Relaxed crystal structures

Na3TlBr6 (P21/c), relaxed in r2SCAN+rVV10:
{"group": "P2_1/c", "cell": {"a": 7.005, "b": 7.637, "c": 12.592, "beta": 123.01}, "sites": [["Na", "2a", 0, 0, 0], ["Na", "4e", 0.2024, 0.1012, 0.7436], ["Tl", "2d", 0.5, 0, 0.5], ["Br", "4e", 0.1092, 0.1765, 0.4297], ["Br", "4e", 0.2576, 0.6891, 0.4235], ["Br", "4e", 0.411, 0.0567, 0.2588]]}

Rb2NaInCl6 (Fm-3m), relaxed in r2SCAN+rVV10:
{"group": "Fm-3m", "cell": {"a": 10.342}, "sites": [["Rb", "8c", 0.25, 0.25, 0.25], ["Na", "4a", 0, 0, 0], ["In", "4b", 0.5, 0.5, 0.5], ["Cl", "24e", 0.2578, 0, 0]]}

Na3YCl6 (P21/c), relaxed in r2SCAN+rVV10:
{"group": "P2_1/c", "cell": {"a": 6.705, "b": 7.23, "c": 11.942, "beta": 122.85}, "sites": [["Na", "2a", 0, 0, 0], ["Na", "4e", 0.208, 0.0876, 0.7417], ["Y", "2d", 0.5, 0, 0.5], ["Cl", "4e", 0.1115, 0.1802, 0.4314], ["Cl", "4e", 0.2511, 0.6918, 0.4201], ["Cl", "4e", 0.4052, 0.0634, 0.2575]]}

Na3InCl6 (P-31c), relaxed in r2SCAN+rVV10:
{"group": "P-31c", "cell": {"a": 6.825, "c": 12.32}, "sites": [["Na", "2a", 0, 0, 0.25], ["Na", "4f", "1/3", "2/3", 0.5376], ["In", "2c", "1/3", "2/3", 0.25], ["Cl", "12i", 0.0444, 0.3608, 0.1277]]}

Rb2KInCl6 (Fm-3m), relaxed in r2SCAN+rVV10:
{"group": "Fm-3m", "cell": {"a": 10.781}, "sites": [["Rb", "8c", 0.25, 0.25, 0.25], ["K", "4a", 0, 0, 0], ["In", "4b", 0.5, 0.5, 0.5], ["Cl", "24e", 0.2679, 0, 0]]}

Na3ScBr6 (P-31c), relaxed in r2SCAN+rVV10:
{"group": "P-31c", "cell": {"a": 7.186, "c": 12.975}, "sites": [["Na", "2a", 0, 0, 0.25], ["Na", "4f", "1/3", "2/3", 0.5347], ["Sc", "2c", "1/3", "2/3", 0.25], ["Br", "12i", 0.0425, 0.3611, 0.1291]]}

Cs2NaScBr6 (Fm-3m), relaxed in r2SCAN+rVV10:
{"group": "Fm-3m", "cell": {"a": 10.977}, "sites": [["Cs", "8c", 0.25, 0.25, 0.25], ["Na", "4a", 0, 0, 0], ["Sc", "4b", 0.5, 0.5, 0.5], ["Br", "24e", 0.2598, 0, 0]]}

Rb2NaScBr6 (Fm-3m), relaxed in r2SCAN+rVV10:
{"group": "Fm-3m", "cell": {"a": 10.878}, "sites": [["Rb", "8c", 0.25, 0.25, 0.25], ["Na", "4a", 0, 0, 0], ["Sc", "4b", 0.5, 0.5, 0.5], ["Br", "24e", 0.2585, 0, 0]]}

Rb2NaYI6 (Fm-3m), relaxed in r2SCAN+rVV10:
{"group": "Fm-3m", "cell": {"a": 12.064}, "sites": [["Rb", "8c", 0.25, 0.25, 0.25], ["Na", "4a", 0, 0, 0], ["Y", "4b", 0.5, 0.5, 0.5], ["I", "24e", 0.2523, 0, 0]]}

Rb2NaCeBr6 (Fm-3m), relaxed in r2SCAN+rVV10:
{"group": "Fm-3m", "cell": {"a": 11.356}, "sites": [["Rb", "8c", 0.25, 0.25, 0.25], ["Na", "4a", 0, 0, 0], ["Ce", "4b", 0.5, 0.5, 0.5], ["Br", "24e", 0.2475, 0, 0]]}
